Relaxed structures: Ca3SSe2

Films of Ca3SSe2 with (11-20) faces were cut to different thicknesses. Each has the bulk's composition, and bare surfaces. Indices refer to the conventional cell of the ordered crystal (P-6m2). The in-plane lattice was held at the bulk's, and all atoms relaxed.

The (11-20) surface of Ca3SSe2 (P-6m2), 4.1 Å film, relaxed in PBE (VASP):
12
Lattice="10.6115 0 0 0 7.093 0 0 0 15.0476" pbc="T T F"
Se 3.5 6.122 6.412
Se 7.112 6.122 6.412
S 0 2.986 6.483
Ca 5.306 4.002 6.889
Ca 1.718 1.024 7.173
Ca 8.893 1.024 7.173
Ca 1.718 4.571 7.875
Ca 8.893 4.571 7.875
Ca 5.306 0.455 8.159
Se 3.5 2.575 8.636
Se 7.112 2.575 8.636
S 0 6.532 8.564

The (11-20) surface of Ca3SSe2 (P-6m2), 6.1 Å film, relaxed in PBE (VASP):
18
Lattice="10.6115 0 0 0 7.093 0 0 0 17.0952" pbc="T T F"
Se 3.37 5.958 6.48
Se 7.242 5.958 6.48
S 0 3.147 6.575
Ca 5.306 4.009 6.588
Ca 1.77 1.146 6.757
Ca 8.841 1.146 6.757
Ca 5.306 0.012 8.548
Se 3.593 2.447 8.548
Se 7.019 2.447 8.548
Ca 1.696 4.63 8.548
Ca 8.915 4.63 8.548
S 0 6.943 8.548
Ca 1.77 1.146 10.338
Ca 8.841 1.146 10.338
S 0 3.147 10.52
Ca 5.306 4.009 10.507
Se 3.37 5.958 10.615
Se 7.242 5.958 10.615

The (11-20) surface of Ca3SSe2 (P-6m2), 8.2 Å film, relaxed in PBE (VASP):
24
Lattice="10.6115 0 0 0 7.093 0 0 0 19.1428" pbc="T T F"
Se 3.396 5.977 6.421
Se 7.215 5.977 6.421
S 0 3.18 6.614
Ca 5.306 3.954 6.72
Ca 1.75 1.129 6.874
Ca 8.862 1.129 6.874
Ca 1.707 4.66 8.349
Ca 8.904 4.66 8.349
Ca 5.306 0.074 8.351
Se 3.54 2.434 8.584
Se 7.071 2.434 8.584
S 0 6.95 8.588
S 0 3.404 10.555
Se 3.54 5.98 10.559
Se 7.071 5.98 10.559
Ca 1.707 1.114 10.794
Ca 8.904 1.114 10.794
Ca 5.306 3.62 10.792
Ca 1.75 4.675 12.269
Ca 8.862 4.675 12.269
Ca 5.306 0.408 12.423
S 0 6.727 12.528
Se 3.396 2.431 12.722
Se 7.215 2.431 12.722

The (11-20) surface of Ca3SSe2 (P-6m2), 10.2 Å film, relaxed in PBE (VASP):
30
Lattice="10.6115 0 0 0 7.093 0 0 0 21.1903" pbc="T T F"
Se 3.381 5.963 6.451
Se 7.23 5.963 6.451
S 0 3.183 6.629
Ca 5.306 3.97 6.639
Ca 1.749 1.135 6.811
Ca 8.862 1.135 6.811
Ca 5.306 0.009 8.447
Se 3.55 2.418 8.527
Se 7.062 2.418 8.527
Ca 1.702 4.666 8.461
Ca 8.909 4.666 8.461
S 0 7.001 8.596
Ca 1.739 1.189 10.595
Ca 8.873 1.189 10.595
S 0 3.478 10.595
Ca 5.306 3.643 10.595
Se 3.46 5.923 10.595
Se 7.152 5.923 10.595
S 0 7.001 12.595
Ca 5.306 0.009 12.743
Se 3.55 2.418 12.663
Se 7.062 2.418 12.663
Ca 1.702 4.666 12.73
Ca 8.909 4.666 12.73
Ca 1.749 1.135 14.38
Ca 8.862 1.135 14.38
S 0 3.183 14.561
Ca 5.306 3.97 14.551
Se 3.381 5.963 14.74
Se 7.23 5.963 14.74
